Relaxed surfaces of Y2Si2O7 (P21/c)

Miller indices refer to the conventional cell with roughly a = 5.4 Å, b = 8.3 Å, c = 14.5 Å, beta = 116.8°. A slab's termination, or an adsorbate's site, needn't be the most stable one. Unless it was free, the lattice is the bulk crystal's, which may come from another functional.

A (10-2) slab (84 O, 24 Si and 24 Y atoms), relaxed in r2SCAN:
132
Lattice="8.3435 0 0 0 13.5784 0 0 0 30.5711" pbc="T T F"
O 1.811 2.457 7.625
O 2.361 9.246 7.625
O 1.344 6.733 7.966
O 2.828 13.522 7.966
Y 1.792 4.529 8.143
Y 2.379 11.318 8.143
Si 1.95 1.187 8.591
Si 2.222 7.976 8.591
O 7.953 4.839 8.968
O 4.562 11.628 8.968
O 0.475 0.647 9.091
O 3.696 7.436 9.091
O 3.794 4.794 9.169
O 0.378 11.583 9.169
Y 4.71 0.265 9.501
Y 7.805 7.054 9.501
O 2.86 1.483 9.931
O 1.311 8.272 9.931
Si 4.22 6.159 9.959
Si 8.295 12.949 9.959
O 1.536 3.903 10.19
O 2.636 10.693 10.19
O 5.791 6.318 10.342
O 6.724 13.107 10.342
O 5.346 2.183 10.414
O 7.169 8.972 10.414
Si 0.042 4.4 10.47
Si 4.13 11.189 10.47
Y 3.415 3.33 11.059
Y 0.757 10.119 11.059
O 7.625 3.255 11.28
O 0.045 5.81 11.328
O 4.89 10.044 11.28
O 4.127 12.599 11.328
O 3.557 5.987 11.463
O 0.614 12.776 11.463
Si 6.226 2.598 11.693
Si 6.289 9.387 11.693
O 5.294 3.712 12.483
O 7.221 10.501 12.483
O 6.406 1.399 12.745
Y 5.729 5.998 12.71
O 6.109 8.188 12.745
Y 6.786 12.787 12.71
O 2.1 4.023 12.828
Y 1.759 6.212 12.799
O 2.072 10.812 12.828
Y 2.413 13.001 12.799
O 3.01 1.632 13.055
O 1.162 8.422 13.055
Si 2.108 2.779 13.845
Si 2.064 9.568 13.845
O 7.507 6.326 14.101
O 5.008 13.115 14.101
O 0.611 2.27 14.186
O 4.069 6.458 14.229
O 3.561 9.059 14.186
O 0.103 13.247 14.229
Y 4.999 2.027 14.484
Y 7.516 8.816 14.484
O 1.494 5.724 14.991
O 2.678 12.513 14.991
Si 0.016 1.068 15.1
Si 4.155 7.858 15.1
O 2.953 3.062 15.184
O 1.219 9.852 15.184
O 5.391 4.04 15.387
O 7.125 10.829 15.387
Si 8.327 6.034 15.471
Si 4.188 12.823 15.471
O 6.849 1.378 15.581
O 5.666 8.167 15.581
Y 3.345 5.076 16.087
Y 0.827 11.865 16.087
O 4.274 0.644 16.342
O 8.241 7.434 16.342
O 7.733 4.832 16.385
O 4.782 11.622 16.385
O 0.837 0.777 16.47
O 3.335 7.566 16.47
Si 6.236 4.323 16.726
Si 6.279 11.112 16.726
O 5.334 5.47 17.516
O 7.182 12.259 17.516
O 6.243 3.079 17.743
O 6.272 9.869 17.743
Y 6.584 0.89 17.772
O 1.937 5.703 17.826
Y 5.931 7.68 17.772
O 2.235 12.492 17.826
Y 2.614 1.104 17.861
Y 1.557 7.893 17.861
O 3.05 3.39 18.088
O 1.122 10.18 18.088
Si 2.117 4.505 18.878
Si 2.055 11.294 18.878
O 4.786 1.115 19.108
O 7.729 7.905 19.108
O 8.299 1.292 19.243
O 4.217 8.081 19.243
O 0.718 3.847 19.291
O 3.454 10.636 19.291
Y 4.929 3.773 19.512
Y 7.587 10.562 19.512
Si 8.301 2.703 20.101
Si 4.214 9.492 20.101
O 2.553 0.784 20.229
O 2.998 4.919 20.157
O 1.619 7.574 20.229
O 1.174 11.708 20.157
O 6.807 3.199 20.381
O 5.708 9.988 20.381
Si 4.123 0.943 20.613
O 5.483 5.619 20.641
Si 0.048 7.732 20.613
O 7.032 12.409 20.641
Y 0.538 0.048 21.07
Y 3.633 6.838 21.07
O 4.549 2.309 21.402
O 7.966 9.098 21.402
O 7.868 6.455 21.48
O 4.647 13.244 21.48
O 0.39 2.263 21.603
O 3.782 9.052 21.603
Si 6.394 5.915 21.98
Si 6.122 12.705 21.98
Y 6.551 2.574 22.428
Y 5.964 9.363 22.428
O 7 0.37 22.605
O 5.516 7.159 22.605
O 6.532 4.645 22.946
O 5.983 11.434 22.946

A (100) slab (84 O, 24 Si and 24 Y atoms), relaxed in r2SCAN with the first 52 atoms held:
132
Lattice="8.3435 0 0 0 14.2422 0 0 0 29.8281" pbc="T T F"
O 1.236 2.252 12.063
O 2.935 9.373 12.063
Y 6.76 5.897 12.471
Y 2.588 6.102 12.535
Y 5.756 13.018 12.471
Y 1.584 13.223 12.535
O 7.107 2.626 12.944
O 5.408 9.747 12.944
O 4.897 5.26 13.561
O 7.618 12.381 13.561
O 2.611 4.199 13.787
O 1.561 11.321 13.787
O 8.337 5.151 13.875
O 4.178 12.272 13.875
O 6.137 0.345 14.033
O 6.379 7.466 14.033
Si 6.229 1.949 14.116
Y 0.797 2.933 14.14
Si 6.286 9.07 14.116
Y 3.375 10.054 14.14
O 4.756 2.611 14.193
O 7.76 9.732 14.193
O 1.184 0.327 14.366
Si 4.111 4.083 14.371
O 2.988 7.448 14.366
Si 0.061 11.204 14.371
O 7.16 2.21 15.463
Si 8.283 5.575 15.457
O 5.356 9.331 15.463
Si 4.233 12.696 15.457
O 0.584 7.047 15.635
O 3.588 14.168 15.635
Si 2.114 0.588 15.712
Y 4.969 6.725 15.689
Si 2.058 7.709 15.712
Y 7.547 13.846 15.689
O 2.207 2.192 15.795
O 1.965 9.313 15.795
O 4.165 4.507 15.953
O 6.782 5.458 16.041
O 0.007 11.628 15.953
O 5.733 12.579 16.041
O 0.725 4.398 16.268
O 3.447 11.519 16.268
O 2.935 7.032 16.884
O 1.236 14.153 16.884
Y 6.76 3.556 17.293
Y 5.756 10.677 17.293
Y 2.588 3.761 17.357
Y 1.584 10.882 17.357
O 7.107 0.285 17.765
O 5.408 7.406 17.765
Y 5.78 0.652 8.246
Y 6.736 7.774 8.246
O 7.107 5.411 8.259
O 5.409 12.532 8.259
O 7.743 0.4 8.734
O 2.596 6.015 8.661
O 4.772 7.521 8.734
O 1.576 13.137 8.661
O 6.281 2.781 8.84
O 6.235 9.902 8.84
O 3.872 0.436 9.151
Si 6.288 4.364 9.229
O 0.3 7.557 9.151
Si 6.228 11.485 9.229
Y 0.825 5.254 9.439
Si 3.945 6.312 9.44
Y 3.347 12.375 9.439
Si 0.227 13.433 9.44
O 4.802 4.92 9.468
O 7.713 12.041 9.468
O 1.131 2.907 9.608
O 3.041 10.028 9.608
Si 4.151 0.838 10.696
O 7.154 4.442 10.652
Si 0.02 7.959 10.696
O 5.361 11.564 10.652
Y 7.69 1.989 10.768
Y 4.826 9.11 10.768
O 5.774 0.666 10.876
Si 2.112 2.985 10.912
O 6.742 7.787 10.876
Si 2.06 10.107 10.912
O 3.602 2.325 10.951
O 3.907 6.895 10.989
O 0.569 9.447 10.951
O 0.264 14.016 10.989
O 2.234 4.579 11.084
O 1.938 11.7 11.084
O 0.618 6.749 11.597
O 3.554 13.871 11.597
O 4.79 2.908 18.231
O 7.725 10.029 18.231
O 6.406 5.079 18.745
O 6.109 12.2 18.745
O 8.079 2.763 18.839
O 4.436 9.884 18.839
O 4.741 0.211 18.877
Si 6.284 6.672 18.916
O 7.774 7.332 18.877
Si 6.231 13.793 18.916
O 2.57 1.87 18.953
O 1.602 8.992 18.953
Y 0.654 0.547 19.06
Si 4.192 1.698 19.132
Y 3.518 7.668 19.06
Si 8.323 8.819 19.132
O 2.982 5.215 19.176
O 1.189 12.336 19.176
O 5.303 6.751 20.22
O 7.212 13.872 20.22
Si 8.116 3.345 20.388
Y 4.996 4.404 20.389
O 0.631 4.737 20.36
Si 4.399 10.466 20.388
Y 7.519 11.525 20.389
O 3.541 11.858 20.36
Si 2.116 5.294 20.599
Si 2.056 12.415 20.599
O 4.471 2.101 20.677
O 8.044 9.222 20.677
O 2.109 6.877 20.989
O 2.063 13.998 20.989
O 0.6 2.137 21.094
O 3.572 9.258 21.094
O 6.767 3.642 21.167
O 5.748 10.763 21.167
Y 2.564 1.884 21.582
O 2.935 4.246 21.57
Y 1.608 9.005 21.582
O 1.237 11.368 21.57

A (102) slab (112 O, 32 Si and 32 Y atoms), relaxed in r2SCAN:
176
Lattice="8.3435 0 0 0 21.2395 0 0 0 27.4076" pbc="T T F"
O 7.189 2.027 7.723
O 6.36 10.059 7.712
O 5.326 12.647 7.723
O 6.156 20.679 7.712
O 1.238 6.423 7.971
O 2.934 17.042 7.971
O 3.405 10.105 8.136
O 0.767 20.725 8.136
O 4.676 6.443 8.263
Si 0.337 7.654 8.287
O 7.839 17.062 8.263
Si 3.835 18.273 8.287
Si 6.237 0.891 8.377
O 0.872 9.129 8.372
Si 6.278 11.511 8.377
O 3.3 19.749 8.372
O 7.172 7.359 8.549
O 5.344 17.978 8.549
O 4.724 1.479 8.674
Y 5.096 8.637 8.696
O 7.791 12.099 8.674
Y 7.419 19.257 8.696
Y 6.474 5.196 8.839
Y 6.041 15.816 8.839
O 2.541 3.078 8.919
O 1.63 13.698 8.919
Y 0.621 1.761 8.984
Y 2.966 5.474 9.004
Y 3.551 12.381 8.984
Y 1.206 16.094 9.004
Si 2.259 9.612 9.155
Si 1.913 20.232 9.155
Si 3.97 2.596 9.543
O 4.787 4.03 9.542
Si 0.202 13.216 9.543
O 7.728 14.65 9.542
O 8.173 3.937 9.69
O 4.343 14.557 9.69
O 7.023 0.647 9.849
O 5.492 11.267 9.849
O 2.808 8.283 9.917
O 1.364 18.903 9.917
O 2.199 0.285 10.069
O 1.972 10.905 10.069
O 6.265 5.842 10.907
O 5.357 8.382 10.914
O 6.25 16.461 10.907
O 7.159 19.002 10.914
O 3.968 2.295 11.16
O 2.996 5.672 11.206
O 0.203 12.915 11.16
O 1.176 16.292 11.206
Si 8.212 3.556 11.268
Si 4.304 14.176 11.268
O 0.69 2.139 11.385
O 3.481 12.758 11.385
Si 6.208 7.253 11.696
Si 6.307 17.873 11.696
O 6.747 3.143 11.816
O 5.769 13.762 11.816
Y 6.79 0.868 12.009
Y 4.89 4.326 12.006
O 7.708 7.787 12.006
Y 5.725 11.488 12.009
Y 7.625 14.946 12.006
O 4.808 18.407 12.006
O 0.561 4.746 12.122
Y 3.315 8.101 12.137
O 3.611 15.365 12.122
Y 0.857 18.72 12.137
Y 2.49 0.974 12.159
Y 1.682 11.594 12.159
O 1.497 9.346 12.449
O 2.675 19.966 12.449
Si 2.03 5.288 12.508
Si 2.142 15.908 12.508
O 7.555 10.42 12.715
O 4.961 21.04 12.715
Si 8.327 9.004 12.887
O 4.041 10.277 12.921
Si 4.188 19.624 12.887
O 0.131 20.897 12.921
O 5.309 6.94 13.033
O 7.206 17.559 13.033
O 2.917 4.155 13.24
O 1.255 14.775 13.24
O 1.94 6.691 13.279
O 2.232 17.31 13.279
O 6.403 1.59 14.129
O 6.112 12.21 14.129
O 5.426 4.126 14.168
O 7.089 14.745 14.168
O 3.035 1.341 14.375
O 1.137 11.961 14.375
O 8.213 8.623 14.487
Si 4.155 9.896 14.52
O 4.303 19.243 14.487
Si 0.017 20.516 14.52
O 3.383 8.48 14.693
O 0.789 19.1 14.693
Si 6.313 2.992 14.9
Si 6.202 13.612 14.9
O 5.668 9.554 14.959
O 6.847 20.174 14.959
Y 5.854 7.306 15.248
Y 6.661 17.926 15.248
Y 5.028 0.18 15.271
O 7.783 3.535 15.286
Y 7.487 10.8 15.271
O 4.732 14.155 15.286
O 0.636 0.493 15.402
Y 3.454 3.954 15.402
Y 1.553 7.412 15.399
O 3.536 11.113 15.402
Y 0.718 14.574 15.402
Y 2.619 18.032 15.399
O 1.597 5.138 15.591
O 2.575 15.758 15.591
Si 2.136 1.027 15.712
Si 2.036 11.647 15.712
O 7.653 6.142 16.023
O 4.862 16.761 16.023
Si 0.132 4.724 16.14
Si 4.04 15.344 16.14
O 5.347 2.608 16.202
O 4.375 5.985 16.247
O 7.168 13.228 16.202
O 8.14 16.605 16.247
O 2.078 2.439 16.501
O 1.185 10.518 16.494
O 2.093 13.058 16.501
O 2.987 21.138 16.494
O 6.144 7.995 17.339
O 6.371 18.615 17.339
O 6.98 10.617 17.491
O 5.535 21.237 17.491
O 1.32 7.633 17.559
O 2.851 18.253 17.559
O 0.171 4.344 17.717
O 4.001 14.963 17.717
O 3.556 4.25 17.866
Si 4.374 5.685 17.864
O 0.616 14.87 17.866
Si 8.142 16.304 17.864
Si 6.431 9.288 18.253
Si 6.085 19.908 18.253
Y 5.378 2.806 18.403
Y 7.723 6.519 18.424
Y 7.137 13.426 18.403
Y 4.792 17.139 18.424
O 5.802 5.203 18.488
O 6.713 15.822 18.488
Y 1.869 3.084 18.568
Y 2.303 13.704 18.568
O 3.62 6.801 18.734
Y 0.924 10.263 18.711
O 0.552 17.421 18.734
Y 3.247 20.883 18.711
O 1.172 0.922 18.859
O 3 11.542 18.859
Si 2.106 7.389 19.031
O 5.043 9.771 19.036
Si 2.065 18.009 19.031
O 7.472 20.39 19.036
Si 8.006 0.627 19.12
O 3.668 1.838 19.145
Si 4.509 11.247 19.12
O 0.504 12.458 19.145
O 7.576 8.795 19.272
O 4.939 19.415 19.272
O 7.106 1.858 19.436
O 5.41 12.478 19.436
O 1.154 6.253 19.685
O 2.188 8.841 19.696
O 3.018 16.873 19.685
O 1.984 19.461 19.696
